Relaxed structures from a DFT study of an adlayer of SiCl on Co(0001)

They can include metastable forms and reference structures, such as a clean host or a free molecule. Learned potentials proposed many of the starting structures, and made any amorphous part.

A slab (Cl9Co64Si9, net moment 91.1 μB), relaxed in rev-vdW-DF2 with the first 32 atoms held:
82
Lattice="9.913 0 0 -4.9565 8.5849 0 0 0 22.5" pbc="T T F"
Co 0 1.431 6
Co 2.478 1.431 6
Co 4.957 1.431 6
Co 7.435 1.431 6
Co -1.239 3.577 6
Co 1.239 3.577 6
Co 3.717 3.577 6
Co 6.196 3.577 6
Co -2.478 5.723 6
Co 0 5.723 6
Co 2.478 5.723 6
Co 4.957 5.723 6
Co -3.717 7.87 6
Co -1.239 7.87 6
Co 1.239 7.87 6
Co 3.717 7.87 6
Co 1.239 0.715 8.001
Co 3.717 0.715 8.001
Co 6.196 0.715 8.001
Co 8.674 0.715 8.001
Co 0 2.862 8.001
Co 2.478 2.862 8.001
Co 4.957 2.862 8.001
Co 7.435 2.862 8.001
Co -1.239 5.008 8.001
Co 1.239 5.008 8.001
Co 3.717 5.008 8.001
Co 6.196 5.008 8.001
Co -2.478 7.154 8.001
Co 0 7.154 8.001
Co 2.478 7.154 8.001
Co 4.957 7.154 8.001
Co 7.447 1.449 9.925
Co 1.242 7.864 9.87
Co 3.756 7.87 9.925
Co 4.925 1.425 10.004
Co 3.695 3.561 10.04
Co 0.015 5.697 9.989
Co 2.488 5.697 9.982
Co -3.721 7.887 10.038
Co -1.245 7.878 10.026
Co 2.49 1.423 10.11
Co 0.02 1.466 10.065
Co -1.245 3.589 10.082
Co 1.232 3.559 10.101
Co 6.182 3.593 10.062
Co -2.489 5.711 10.068
Co 4.982 5.722 10.069
Co 6.264 0.638 11.793
Co 0.157 7.158 11.845
Co 2.494 7.227 11.785
Co 8.623 0.683 11.876
Co 7.345 2.716 11.974
Co 4.936 2.825 12.024
Co 3.729 5.022 12.007
Co -1.162 5.177 12.034
Co -2.53 7.162 12.006
Co 4.88 7.203 12.02
Co 1.223 0.689 12.105
Co 2.495 2.863 12.123
Co 1.262 5.056 12.054
Co 3.81 0.598 12.309
Co -0.163 2.932 12.296
Co 6.252 4.941 12.295
Si 5.466 1.403 13.634
Si 2.579 6.093 13.599
Si -1.054 7.174 13.622
Si -0.25 1.183 13.714
Si -1.934 3.956 13.656
Si -3.785 6.631 13.745
Si 1.205 3.73 13.826
Si 4.738 4.158 13.76
Si 2.481 1.38 13.85
Cl 2.668 6.782 15.518
Cl 5.991 1.136 15.582
Cl -0.63 6.888 15.598
Cl 9.264 1.025 15.712
Cl -2.142 3.94 15.694
Cl 4.441 3.994 15.784
Cl -3.888 6.838 15.779
Cl 2.664 1.156 15.896
Cl 1.074 3.973 15.869

A slab (Cl9Co64Si9, net moment 90.6 μB), relaxed in rev-vdW-DF2 with the first 32 atoms held:
82
Lattice="9.913 0 0 -4.9565 8.5849 0 0 0 22.5" pbc="T T F"
Co 0 1.431 6
Co 2.478 1.431 6
Co 4.957 1.431 6
Co 7.435 1.431 6
Co -1.239 3.577 6
Co 1.239 3.577 6
Co 3.717 3.577 6
Co 6.196 3.577 6
Co -2.478 5.723 6
Co 0 5.723 6
Co 2.478 5.723 6
Co 4.957 5.723 6
Co -3.717 7.87 6
Co -1.239 7.87 6
Co 1.239 7.87 6
Co 3.717 7.87 6
Co 1.239 0.715 8.001
Co 3.717 0.715 8.001
Co 6.196 0.715 8.001
Co 8.674 0.715 8.001
Co 0 2.862 8.001
Co 2.478 2.862 8.001
Co 4.957 2.862 8.001
Co 7.435 2.862 8.001
Co -1.239 5.008 8.001
Co 1.239 5.008 8.001
Co 3.717 5.008 8.001
Co 6.196 5.008 8.001
Co -2.478 7.154 8.001
Co 0 7.154 8.001
Co 2.478 7.154 8.001
Co 4.957 7.154 8.001
Co -1.202 3.567 9.937
Co 6.188 3.559 9.885
Co -2.463 5.739 9.904
Co 4.977 1.42 10.017
Co 7.44 1.404 10
Co 3.708 3.579 10.03
Co 4.936 5.729 9.979
Co 0.021 5.752 10.049
Co -3.724 7.893 10.043
Co -1.23 7.871 10.045
Co 3.696 7.859 10.043
Co 0.024 1.431 10.084
Co 2.465 1.429 10.075
Co 1.244 3.578 10.059
Co 2.477 5.73 10.072
Co 1.227 7.861 10.114
Co 7.436 2.935 11.808
Co 6.267 4.95 11.771
Co 5.065 2.919 11.917
Co -1.303 4.977 11.855
Co -2.54 7.031 11.924
Co 8.686 0.723 12.025
Co 3.778 0.784 11.995
Co 4.969 7.116 12.01
Co 6.207 0.783 12.117
Co -0.072 2.911 12.055
Co 2.499 2.889 12.072
Co 1.227 4.972 12.087
Co 3.779 4.963 12.079
Co 2.497 7.16 12.122
Co 1.288 0.648 12.293
Co -0.136 7.171 12.3
Si 7.569 1.799 13.625
Si 5.341 5.575 13.591
Si 3.952 2.275 13.662
Si -0.254 5.388 13.694
Si -1.906 8.176 13.663
Si 1.192 2.328 13.771
Si 2.541 5.579 13.775
Si 1.238 7.967 13.827
Si 4.749 8.411 13.76
Cl 5.965 5.286 15.51
Cl 7.646 2.396 15.575
Cl 4.353 2.412 15.66
Cl -0.627 5.218 15.692
Cl -2.154 8.088 15.696
Cl 1.075 2.445 15.816
Cl 2.69 5.302 15.812
Cl 4.453 8.184 15.779
Cl 1.11 8.131 15.877

A slab (Cl9Co64Si9, net moment 90.6 μB), relaxed in rev-vdW-DF2 with the first 32 atoms held:
82
Lattice="9.913 0 0 -4.9565 8.5849 0 0 0 22.5" pbc="T T F"
Co 0 1.431 6
Co 2.478 1.431 6
Co 4.957 1.431 6
Co 7.435 1.431 6
Co -1.239 3.577 6
Co 1.239 3.577 6
Co 3.717 3.577 6
Co 6.196 3.577 6
Co -2.478 5.723 6
Co 0 5.723 6
Co 2.478 5.723 6
Co 4.957 5.723 6
Co -3.717 7.87 6
Co -1.239 7.87 6
Co 1.239 7.87 6
Co 3.717 7.87 6
Co 1.239 0.715 8.001
Co 3.717 0.715 8.001
Co 6.196 0.715 8.001
Co 8.674 0.715 8.001
Co 0 2.862 8.001
Co 2.478 2.862 8.001
Co 4.957 2.862 8.001
Co 7.435 2.862 8.001
Co -1.239 5.008 8.001
Co 1.239 5.008 8.001
Co 3.717 5.008 8.001
Co 6.196 5.008 8.001
Co -2.478 7.154 8.001
Co 0 7.154 8.001
Co 2.478 7.154 8.001
Co 4.957 7.154 8.001
Co -0.017 5.721 9.885
Co 2.503 5.723 9.903
Co 1.253 7.902 9.938
Co 2.461 1.413 10.045
Co -1.239 3.565 10.028
Co 1.237 3.552 9.979
Co 3.737 3.554 10.044
Co -2.475 5.741 10.017
Co 4.964 5.726 10.047
Co -1.257 7.885 10.001
Co 3.756 7.87 10.047
Co 0.01 1.422 10.073
Co 4.971 1.448 10.086
Co 7.442 1.43 10.059
Co 6.189 3.564 10.074
Co -3.729 7.857 10.114
Co 1.229 5.094 11.772
Co 0.068 7.114 11.807
Co 3.585 5.007 11.93
Co -1.131 5.067 11.917
Co 2.424 7.108 11.851
Co 3.737 0.718 12.033
Co 2.453 2.881 12.006
Co 6.286 5.021 11.999
Co 6.207 0.621 12.054
Co 1.258 0.718 12.127
Co 8.639 0.721 12.089
Co -0.005 2.934 12.075
Co 7.475 2.864 12.065
Co -2.41 7.126 12.112
Co 4.929 2.929 12.287
Co 4.904 7.026 12.304
Si 1.309 3.978 13.59
Si -0.85 7.791 13.626
Si -2.244 4.422 13.662
Si 4.895 5.004 13.67
Si 3.291 7.817 13.691
Si -0.084 1.555 13.769
Si 6.34 2.01 13.765
Si 3.466 2.054 13.761
Si -3.626 7.807 13.83
Cl 1.372 4.661 15.51
Cl -0.294 7.561 15.575
Cl -1.923 4.7 15.66
Cl 4.695 4.82 15.702
Cl 2.968 7.577 15.692
Cl -0.25 1.818 15.806
Cl 6.379 1.847 15.809
Cl 3.128 1.904 15.78
Cl -3.551 7.621 15.881

A slab (Cl10Co64Si10, net moment 93.5 μB), relaxed in rev-vdW-DF2 with the first 32 atoms held:
84
Lattice="9.913 0 0 -4.9565 8.5849 0 0 0 22.5" pbc="T T F"
Co 0 1.431 6
Co 2.478 1.431 6
Co 4.957 1.431 6
Co 7.435 1.431 6
Co -1.239 3.577 6
Co 1.239 3.577 6
Co 3.717 3.577 6
Co 6.196 3.577 6
Co -2.478 5.723 6
Co 0 5.723 6
Co 2.478 5.723 6
Co 4.957 5.723 6
Co -3.717 7.87 6
Co -1.239 7.87 6
Co 1.239 7.87 6
Co 3.717 7.87 6
Co 1.239 0.715 8.001
Co 3.717 0.715 8.001
Co 6.196 0.715 8.001
Co 8.674 0.715 8.001
Co 0 2.862 8.001
Co 2.478 2.862 8.001
Co 4.957 2.862 8.001
Co 7.435 2.862 8.001
Co -1.239 5.008 8.001
Co 1.239 5.008 8.001
Co 3.717 5.008 8.001
Co 6.196 5.008 8.001
Co -2.478 7.154 8.001
Co 0 7.154 8.001
Co 2.478 7.154 8.001
Co 4.957 7.154 8.001
Co 2.483 5.72 9.917
Co 4.932 1.405 10.049
Co 7.441 1.449 10.045
Co 1.236 3.547 9.994
Co 3.701 3.526 9.958
Co -1.252 3.563 10.045
Co 6.209 3.569 10.027
Co -0.017 5.742 9.961
Co -2.468 5.758 10.049
Co 4.993 5.763 9.958
Co 1.214 7.874 9.961
Co 3.742 7.888 9.994
Co 0.016 1.421 10.062
Co 2.49 1.411 10.106
Co -3.694 7.869 10.106
Co -1.278 7.892 10.136
Co 1.231 5.019 11.838
Co 3.772 4.976 11.773
Co 2.465 7.155 11.838
Co 6.244 0.662 11.935
Co -1.169 4.993 11.935
Co 0.021 7.142 11.927
Co 2.48 2.913 12.03
Co 4.928 2.877 11.965
Co 6.168 5.024 11.965
Co 4.913 7.127 12.03
Co 1.233 0.719 12.085
Co 8.654 0.721 12.056
Co -0.015 2.876 12.056
Co 7.39 2.888 12.19
Co 3.771 0.749 12.494
Co -2.481 7.091 12.493
Si 2.668 5.614 13.498
Si 4.866 4.345 13.634
Si 5.49 1.699 13.714
Si -2.444 5.128 13.714
Si -1.189 2.117 13.789
Si 1.003 3.874 13.796
Si 3.343 7.925 13.796
Si 2.266 1.684 13.906
Si -4.043 7.927 13.906
Cl 0.45 6.892 14.155
Si -1.344 7.93 14.247
Cl 4.355 4.64 15.646
Cl 5.772 1.778 15.74
Cl -2.37 4.844 15.74
Cl -0.922 1.963 15.816
Cl 0.841 4.484 15.824
Cl 2.732 7.762 15.823
Cl 2.457 1.902 15.96
Cl -4.137 7.653 15.96
Cl -1.135 7.81 16.363

A slab (Cl10Co64Si10, net moment 93.6 μB), relaxed in rev-vdW-DF2 with the first 32 atoms held:
84
Lattice="9.913 0 0 -4.9565 8.5849 0 0 0 22.5" pbc="T T F"
Co 0 1.431 6
Co 2.478 1.431 6
Co 4.957 1.431 6
Co 7.435 1.431 6
Co -1.239 3.577 6
Co 1.239 3.577 6
Co 3.717 3.577 6
Co 6.196 3.577 6
Co -2.478 5.723 6
Co 0 5.723 6
Co 2.478 5.723 6
Co 4.957 5.723 6
Co -3.717 7.87 6
Co -1.239 7.87 6
Co 1.239 7.87 6
Co 3.717 7.87 6
Co 1.239 0.715 8.001
Co 3.717 0.715 8.001
Co 6.196 0.715 8.001
Co 8.674 0.715 8.001
Co 0 2.862 8.001
Co 2.478 2.862 8.001
Co 4.957 2.862 8.001
Co 7.435 2.862 8.001
Co -1.239 5.008 8.001
Co 1.239 5.008 8.001
Co 3.717 5.008 8.001
Co 6.196 5.008 8.001
Co -2.478 7.154 8.001
Co 0 7.154 8.001
Co 2.478 7.154 8.001
Co 4.957 7.154 8.001
Co 2.483 5.72 9.918
Co 4.932 1.405 10.048
Co 7.44 1.448 10.044
Co 1.236 3.547 9.995
Co 3.701 3.527 9.958
Co -1.252 3.564 10.044
Co 6.209 3.57 10.025
Co -0.018 5.742 9.962
Co -2.468 5.757 10.049
Co 4.992 5.763 9.958
Co 1.214 7.875 9.961
Co 3.742 7.887 9.994
Co 0.016 1.422 10.06
Co 2.49 1.412 10.105
Co -3.695 7.869 10.105
Co -1.279 7.892 10.135
Co 1.231 5.02 11.839
Co 3.773 4.976 11.775
Co 2.464 7.156 11.839
Co 6.243 0.663 11.938
Co -1.17 4.993 11.939
Co 0.018 7.144 11.925
Co 2.48 2.913 12.03
Co 4.929 2.877 11.963
Co 6.169 5.024 11.964
Co 4.913 7.127 12.03
Co 1.232 0.72 12.082
Co 8.655 0.721 12.053
Co -0.015 2.876 12.054
Co 7.391 2.886 12.177
Co 3.767 0.751 12.494
Co -2.484 7.094 12.495
Si 2.67 5.614 13.499
Si 4.869 4.343 13.634
Si 5.481 1.698 13.716
Si -2.448 5.138 13.717
Si -1.19 2.117 13.784
Si 1.001 3.874 13.794
Si 3.341 7.928 13.795
Si 2.261 1.685 13.908
Si -4.048 7.933 13.907
Cl 0.451 6.897 14.151
Si -1.347 7.932 14.248
Cl 4.347 4.644 15.642
Cl 5.769 1.783 15.741
Cl -2.378 4.843 15.741
Cl -0.926 1.966 15.812
Cl 0.835 4.487 15.819
Cl 2.729 7.765 15.822
Cl 2.453 1.904 15.964
Cl -4.139 7.655 15.962
Cl -1.137 7.809 16.362

A slab (Cl10Co64Si10, net moment 94.9 μB), relaxed in rev-vdW-DF2 with the first 32 atoms held:
84
Lattice="9.913 0 0 -4.9565 8.5849 0 0 0 22.5" pbc="T T F"
Co 0 1.431 6
Co 2.478 1.431 6
Co 4.957 1.431 6
Co 7.435 1.431 6
Co -1.239 3.577 6
Co 1.239 3.577 6
Co 3.717 3.577 6
Co 6.196 3.577 6
Co -2.478 5.723 6
Co 0 5.723 6
Co 2.478 5.723 6
Co 4.957 5.723 6
Co -3.717 7.87 6
Co -1.239 7.87 6
Co 1.239 7.87 6
Co 3.717 7.87 6
Co 1.239 0.715 8.001
Co 3.717 0.715 8.001
Co 6.196 0.715 8.001
Co 8.674 0.715 8.001
Co 0 2.862 8.001
Co 2.478 2.862 8.001
Co 4.957 2.862 8.001
Co 7.435 2.862 8.001
Co -1.239 5.008 8.001
Co 1.239 5.008 8.001
Co 3.717 5.008 8.001
Co 6.196 5.008 8.001
Co -2.478 7.154 8.001
Co 0 7.154 8.001
Co 2.478 7.154 8.001
Co 4.957 7.154 8.001
Co 5.009 5.742 9.921
Co 2.464 1.417 10.038
Co 7.439 1.434 10.009
Co 3.702 3.504 9.989
Co -1.226 3.566 10.03
Co 1.215 3.56 10.034
Co -2.501 5.699 10.044
Co 0.01 5.722 9.955
Co 2.489 5.727 9.993
Co -3.693 7.903 10.022
Co -1.244 7.862 10.001
Co 1.259 7.87 9.962
Co 3.725 7.882 10.016
Co 4.949 1.444 10.059
Co 0.011 1.455 10.099
Co 6.141 3.603 10.113
Co 3.918 4.91 11.756
Co 6.215 0.709 11.941
Co 1.244 5.006 11.937
Co -1.175 5.066 11.907
Co 0.014 7.107 11.9
Co 5.016 7.091 11.878
Co 3.697 0.657 12.022
Co 8.682 0.723 12.021
Co 7.432 2.815 11.955
Co 2.419 2.867 12.014
Co -2.496 7.102 12.021
Co 1.256 0.723 12.096
Co 2.582 7.113 12.078
Co 4.857 2.793 12.424
Co -0.091 2.931 12.425
Co 6.304 4.949 12.445
Si 2.8 5.469 13.581
Cl 1.187 7.846 13.59
Si -1.779 4.001 13.721
Si -1.334 7.737 13.734
Si 3.277 1.867 13.819
Si 6.41 2.061 13.768
Si 3.97 7.787 13.799
Si 1.262 3.764 13.931
Si -3.74 6.698 13.857
Si -0.006 1.343 13.95
Si 4.813 4.368 14.026
Cl -0.631 7.194 15.638
Cl 6.448 1.442 15.725
Cl 3.14 7.19 15.731
Cl -1.861 4.248 15.754
Cl 3.107 1.55 15.852
Cl -3.614 7.064 15.909
Cl -0.15 1.441 16.029
Cl 1.262 4.264 15.972
Cl 4.802 4.238 16.105

A slab (Cl10Co64Si10, net moment 91 μB), relaxed in rev-vdW-DF2 with the first 32 atoms held:
84
Lattice="9.913 0 0 -4.9565 8.5849 0 0 0 22.5" pbc="T T F"
Co 0 1.431 6
Co 2.478 1.431 6
Co 4.957 1.431 6
Co 7.435 1.431 6
Co -1.239 3.577 6
Co 1.239 3.577 6
Co 3.717 3.577 6
Co 6.196 3.577 6
Co -2.478 5.723 6
Co 0 5.723 6
Co 2.478 5.723 6
Co 4.957 5.723 6
Co -3.717 7.87 6
Co -1.239 7.87 6
Co 1.239 7.87 6
Co 3.717 7.87 6
Co 1.239 0.715 8.001
Co 3.717 0.715 8.001
Co 6.196 0.715 8.001
Co 8.674 0.715 8.001
Co 0 2.862 8.001
Co 2.478 2.862 8.001
Co 4.957 2.862 8.001
Co 7.435 2.862 8.001
Co -1.239 5.008 8.001
Co 1.239 5.008 8.001
Co 3.717 5.008 8.001
Co 6.196 5.008 8.001
Co -2.478 7.154 8.001
Co 0 7.154 8.001
Co 2.478 7.154 8.001
Co 4.957 7.154 8.001
Co -2.478 5.723 9.938
Co -0.028 1.414 10.022
Co 2.478 1.44 10.014
Co 4.984 1.415 10.022
Co -1.245 3.56 9.976
Co 1.248 3.572 10.014
Co 3.709 3.572 10.014
Co 6.202 3.56 9.976
Co 0.011 5.736 9.976
Co 4.945 5.736 9.977
Co 2.478 5.755 10.022
Co -3.735 7.871 9.976
Co -1.222 7.872 9.976
Co 7.435 1.41 10.115
Co 1.257 7.88 10.116
Co 3.7 7.879 10.117
Co -1.245 5.011 11.903
Co 6.202 5.011 11.903
Co -2.478 7.149 11.905
Co 1.263 0.701 11.965
Co 3.693 0.701 11.966
Co 0 2.889 11.967
Co 2.478 2.861 11.99
Co 4.957 2.89 11.967
Co 7.435 2.931 11.969
Co 1.215 4.992 11.966
Co 3.741 4.993 11.966
Co -0.06 7.118 11.968
Co 5.017 7.118 11.969
Co 6.154 0.739 12.306
Co 8.715 0.738 12.307
Co 2.478 7.106 12.308
Si -0.096 4.347 13.639
Si 5.052 4.349 13.638
Si -2.478 5.725 13.573
Si -2.479 8.478 13.639
Si 0.356 1.636 13.721
Si 4.6 1.637 13.721
Si 2.478 5.31 13.723
Si 7.434 1.748 13.81
Si 0.962 7.71 13.81
Si 3.993 7.709 13.811
Cl -2.478 5.736 15.587
Cl 0.613 1.791 15.743
Cl 4.341 1.793 15.742
Cl -0.206 4.41 15.659
Cl 5.161 4.412 15.659
Cl 2.477 4.998 15.742
Cl -2.479 8.364 15.66
Cl 7.433 1.978 15.848
Cl 0.766 7.594 15.849
Cl 4.187 7.595 15.85

A slab (Cl11Co64Si11, net moment 93.8 μB), relaxed in rev-vdW-DF2 with the first 32 atoms held:
86
Lattice="9.913 0 0 -4.9565 8.5849 0 0 0 22.5" pbc="T T F"
Co 0 1.431 6
Co 2.478 1.431 6
Co 4.957 1.431 6
Co 7.435 1.431 6
Co -1.239 3.577 6
Co 1.239 3.577 6
Co 3.717 3.577 6
Co 6.196 3.577 6
Co -2.478 5.723 6
Co 0 5.723 6
Co 2.478 5.723 6
Co 4.957 5.723 6
Co -3.717 7.87 6
Co -1.239 7.87 6
Co 1.239 7.87 6
Co 3.717 7.87 6
Co 1.239 0.715 8.001
Co 3.717 0.715 8.001
Co 6.196 0.715 8.001
Co 8.674 0.715 8.001
Co 0 2.862 8.001
Co 2.478 2.862 8.001
Co 4.957 2.862 8.001
Co 7.435 2.862 8.001
Co -1.239 5.008 8.001
Co 1.239 5.008 8.001
Co 3.717 5.008 8.001
Co 6.196 5.008 8.001
Co -2.478 7.154 8.001
Co 0 7.154 8.001
Co 2.478 7.154 8.001
Co 4.957 7.154 8.001
Co 2.505 1.363 9.935
Co 6.101 3.638 9.934
Co -3.647 7.876 9.944
Co 7.45 1.377 9.96
Co 4.928 1.485 10.042
Co -1.223 3.57 10.029
Co 1.19 3.608 10.03
Co 3.726 3.623 10
Co 4.915 5.712 9.997
Co 1.207 7.86 10.028
Co 3.709 7.915 9.985
Co 0.002 1.447 10.09
Co -2.459 5.719 10.067
Co 0.004 5.689 10.135
Co 2.486 5.703 10.069
Co -1.214 7.854 10.091
Co 2.507 2.756 11.707
Co 7.206 2.837 11.674
Co 5.057 7.199 11.722
Co 6.165 0.751 11.935
Co 2.465 7.237 11.934
Co 1.323 0.677 11.96
Co 6.151 5.016 11.996
Co 0.012 7.101 12.034
Co 3.75 0.696 12.13
Co -2.46 7.121 12.118
Co -1.306 4.864 12.225
Co 0.195 2.846 12.293
Co 1.402 4.992 12.305
Co 8.759 0.742 12.393
Co 4.839 2.954 12.422
Co 3.818 5.343 12.637
Si 8.238 2.759 13.476
Si 2.853 3.632 13.582
Si 4.198 7.396 13.647
Si 7.17 0.143 13.837
Si 5.015 1.328 13.922
Si 0.032 4.544 13.941
Si -2.555 5.757 13.899
Si -2.445 8.55 13.864
Si 0.414 1.35 13.983
Si 5.291 4.383 14.099
Si 2.071 6.229 14.095
Cl 0.037 7.094 14.651
Cl 7.431 2.818 15.335
Cl 2.539 2.834 15.415
Cl 5.048 7.136 15.461
Cl -2.323 8.57 15.945
Cl -0.099 1.337 16.036
Cl 0.11 4.304 15.981
Cl -2.344 5.733 15.988
Cl 5.232 1.171 16.052
Cl 4.949 4.258 16.17
Cl 2.39 6.159 16.201

A slab (Cl11Co64Si11, net moment 94.9 μB), relaxed in rev-vdW-DF2 with the first 32 atoms held:
86
Lattice="9.913 0 0 -4.9565 8.5849 0 0 0 22.5" pbc="T T F"
Co 0 1.431 6
Co 2.478 1.431 6
Co 4.957 1.431 6
Co 7.435 1.431 6
Co -1.239 3.577 6
Co 1.239 3.577 6
Co 3.717 3.577 6
Co 6.196 3.577 6
Co -2.478 5.723 6
Co 0 5.723 6
Co 2.478 5.723 6
Co 4.957 5.723 6
Co -3.717 7.87 6
Co -1.239 7.87 6
Co 1.239 7.87 6
Co 3.717 7.87 6
Co 1.239 0.715 8.001
Co 3.717 0.715 8.001
Co 6.196 0.715 8.001
Co 8.674 0.715 8.001
Co 0 2.862 8.001
Co 2.478 2.862 8.001
Co 4.957 2.862 8.001
Co 7.435 2.862 8.001
Co -1.239 5.008 8.001
Co 1.239 5.008 8.001
Co 3.717 5.008 8.001
Co 6.196 5.008 8.001
Co -2.478 7.154 8.001
Co 0 7.154 8.001
Co 2.478 7.154 8.001
Co 4.957 7.154 8.001
Co 2.488 1.374 9.928
Co -3.668 7.892 9.94
Co 0.003 1.434 10.032
Co 4.958 1.465 10.048
Co -1.258 3.579 10.039
Co 1.175 3.616 9.969
Co 3.745 3.602 10.002
Co -2.47 5.732 10.03
Co 2.495 5.676 10.049
Co 4.94 5.676 10.006
Co -1.225 7.855 10.018
Co 1.222 7.904 10.015
Co 3.715 7.891 9.989
Co 7.438 1.419 10.077
Co 6.175 3.567 10.068
Co 0.027 5.713 10.055
Co 2.393 2.798 11.677
Co 5.082 7.164 11.742
Co -0.007 7.139 11.938
Co 2.415 7.164 11.896
Co 1.279 0.712 12.024
Co 3.69 0.712 11.96
Co -0.021 2.881 12.043
Co 7.412 2.868 11.963
Co -1.214 5.025 12.047
Co 6.229 5.027 12.02
Co -2.465 7.195 12.072
Co 8.756 0.675 12.171
Co 6.118 0.777 12.166
Co 1.301 4.955 12.245
Co 4.847 2.945 12.282
Co 3.829 5.261 12.532
Si 2.978 3.491 13.543
Si 4.005 7.437 13.56
Si 0.253 1.557 13.827
Si -0.129 4.271 13.834
Si -2.416 5.808 13.78
Si 2.502 0.022 13.85
Si 7.55 1.236 13.881
Si 4.694 1.423 13.884
Si 1.383 7.915 13.851
Si 5.387 4.33 13.975
Si 2.28 5.761 14.127
Cl 7.364 2.972 15.023
Cl -0.111 7.206 15.101
Cl 2.44 2.871 15.41
Cl 4.887 7.228 15.358
Cl -0.294 1.405 15.902
Cl -0.027 4.316 15.905
Cl -2.474 5.777 15.875
Cl 2.412 0.067 15.966
Cl 5.141 1.359 15.972
Cl 4.928 4.331 16.017
Cl 2.382 5.976 16.248

A slab (Cl11Co64Si11, net moment 96.1 μB), relaxed in rev-vdW-DF2 with the first 32 atoms held:
86
Lattice="9.913 0 0 -4.9565 8.5849 0 0 0 22.5" pbc="T T F"
Co 0 1.431 6
Co 2.478 1.431 6
Co 4.957 1.431 6
Co 7.435 1.431 6
Co -1.239 3.577 6
Co 1.239 3.577 6
Co 3.717 3.577 6
Co 6.196 3.577 6
Co -2.478 5.723 6
Co 0 5.723 6
Co 2.478 5.723 6
Co 4.957 5.723 6
Co -3.717 7.87 6
Co -1.239 7.87 6
Co 1.239 7.87 6
Co 3.717 7.87 6
Co 1.239 0.715 8.001
Co 3.717 0.715 8.001
Co 6.196 0.715 8.001
Co 8.674 0.715 8.001
Co 0 2.862 8.001
Co 2.478 2.862 8.001
Co 4.957 2.862 8.001
Co 7.435 2.862 8.001
Co -1.239 5.008 8.001
Co 1.239 5.008 8.001
Co 3.717 5.008 8.001
Co 6.196 5.008 8.001
Co -2.478 7.154 8.001
Co 0 7.154 8.001
Co 2.478 7.154 8.001
Co 4.957 7.154 8.001
Co 7.394 1.412 9.932
Co 4.939 5.676 9.945
Co 2.467 1.418 10.046
Co 0.048 1.464 10.033
Co -1.19 3.601 9.992
Co 1.231 3.588 10.05
Co 6.154 3.581 9.974
Co -2.483 5.73 10.025
Co 0.002 5.739 10.025
Co 2.477 5.743 10.042
Co 3.707 7.841 9.965
Co -3.682 7.907 10.012
Co -1.233 7.87 10.041
Co 4.96 1.443 10.071
Co 3.715 3.559 10.066
Co 1.268 7.881 10.082
Co 7.454 2.86 11.749
Co 8.641 0.736 11.791
Co 5.018 7.069 11.778
Co 2.42 2.824 11.948
Co 0.02 7.161 11.945
Co 3.684 0.715 11.997
Co -1.252 5.014 12.023
Co 1.248 5.041 11.994
Co 3.718 5.03 12.003
Co 6.172 5.02 11.972
Co -2.48 7.145 12.076
Co 6.229 0.745 12.161
Co -0.008 2.887 12.251
Co 4.945 2.886 12.281
Co 2.594 7.202 12.3
Co 1.179 0.669 12.361
Si 4.421 8.161 13.552
Si 8.204 1.943 13.688
Si 6.574 3.564 13.72
Si 4.819 1.32 13.843
Si 0.013 4.56 13.794
Si -2.456 5.775 13.847
Si 3.975 3.897 13.946
Si 2.383 5.67 13.88
Si -2.295 8.495 13.857
Si 1.643 8.152 14.033
Si 0.668 1.856 14.21
Cl 0.023 7.14 14.984
Cl 2.467 2.853 15.2
Cl 4.988 7.128 15.198
Cl 7.509 0.158 15.84
Cl -0.135 4.235 15.819
Cl 4.999 4.289 15.762
Cl 5.038 1.485 15.921
Cl -2.385 8.543 15.927
Cl -2.476 5.707 15.977
Cl 2.432 5.761 16.02
Cl 0.151 1.461 16.295

A slab (Cl11Co64Si11, net moment 94.9 μB), relaxed in rev-vdW-DF2 with the first 32 atoms held:
86
Lattice="9.913 0 0 -4.9565 8.5849 0 0 0 22.5" pbc="T T F"
Co 0 1.431 6
Co 2.478 1.431 6
Co 4.957 1.431 6
Co 7.435 1.431 6
Co -1.239 3.577 6
Co 1.239 3.577 6
Co 3.717 3.577 6
Co 6.196 3.577 6
Co -2.478 5.723 6
Co 0 5.723 6
Co 2.478 5.723 6
Co 4.957 5.723 6
Co -3.717 7.87 6
Co -1.239 7.87 6
Co 1.239 7.87 6
Co 3.717 7.87 6
Co 1.239 0.715 8.001
Co 3.717 0.715 8.001
Co 6.196 0.715 8.001
Co 8.674 0.715 8.001
Co 0 2.862 8.001
Co 2.478 2.862 8.001
Co 4.957 2.862 8.001
Co 7.435 2.862 8.001
Co -1.239 5.008 8.001
Co 1.239 5.008 8.001
Co 3.717 5.008 8.001
Co 6.196 5.008 8.001
Co -2.478 7.154 8.001
Co 0 7.154 8.001
Co 2.478 7.154 8.001
Co 4.957 7.154 8.001
Co 2.488 1.374 9.927
Co -3.669 7.893 9.939
Co 0.003 1.434 10.033
Co 4.957 1.465 10.048
Co -1.259 3.579 10.039
Co 1.174 3.616 9.969
Co 3.745 3.602 10.002
Co -2.471 5.732 10.03
Co 2.494 5.677 10.05
Co 4.939 5.676 10.005
Co -1.225 7.856 10.018
Co 1.222 7.904 10.016
Co 3.714 7.892 9.99
Co 7.438 1.42 10.077
Co 6.174 3.567 10.068
Co 0.027 5.713 10.055
Co 2.392 2.797 11.675
Co 5.083 7.165 11.74
Co -0.007 7.14 11.938
Co 2.413 7.164 11.899
Co 1.278 0.712 12.024
Co 3.688 0.713 11.96
Co -0.022 2.881 12.043
Co 7.412 2.869 11.963
Co -1.216 5.026 12.046
Co 6.228 5.027 12.018
Co -2.466 7.196 12.07
Co 8.754 0.675 12.172
Co 6.118 0.778 12.166
Co 1.3 4.955 12.245
Co 4.846 2.947 12.282
Co 3.829 5.263 12.53
Si 2.976 3.493 13.54
Si 4.008 7.437 13.558
Si 2.499 0.022 13.85
Si 0.25 1.558 13.826
Si -0.131 4.272 13.833
Si -2.419 5.809 13.779
Si 7.549 1.237 13.883
Si 4.692 1.426 13.882
Si 1.382 7.918 13.851
Si 5.384 4.333 13.975
Si 2.278 5.763 14.123
Cl 7.361 2.974 15.022
Cl -0.112 7.207 15.101
Cl 2.438 2.874 15.407
Cl 4.883 7.229 15.36
Cl -0.296 1.406 15.902
Cl -0.03 4.318 15.905
Cl -2.477 5.78 15.875
Cl 2.41 0.07 15.964
Cl 5.138 1.361 15.97
Cl 4.926 4.332 16.018
Cl 2.379 5.977 16.244
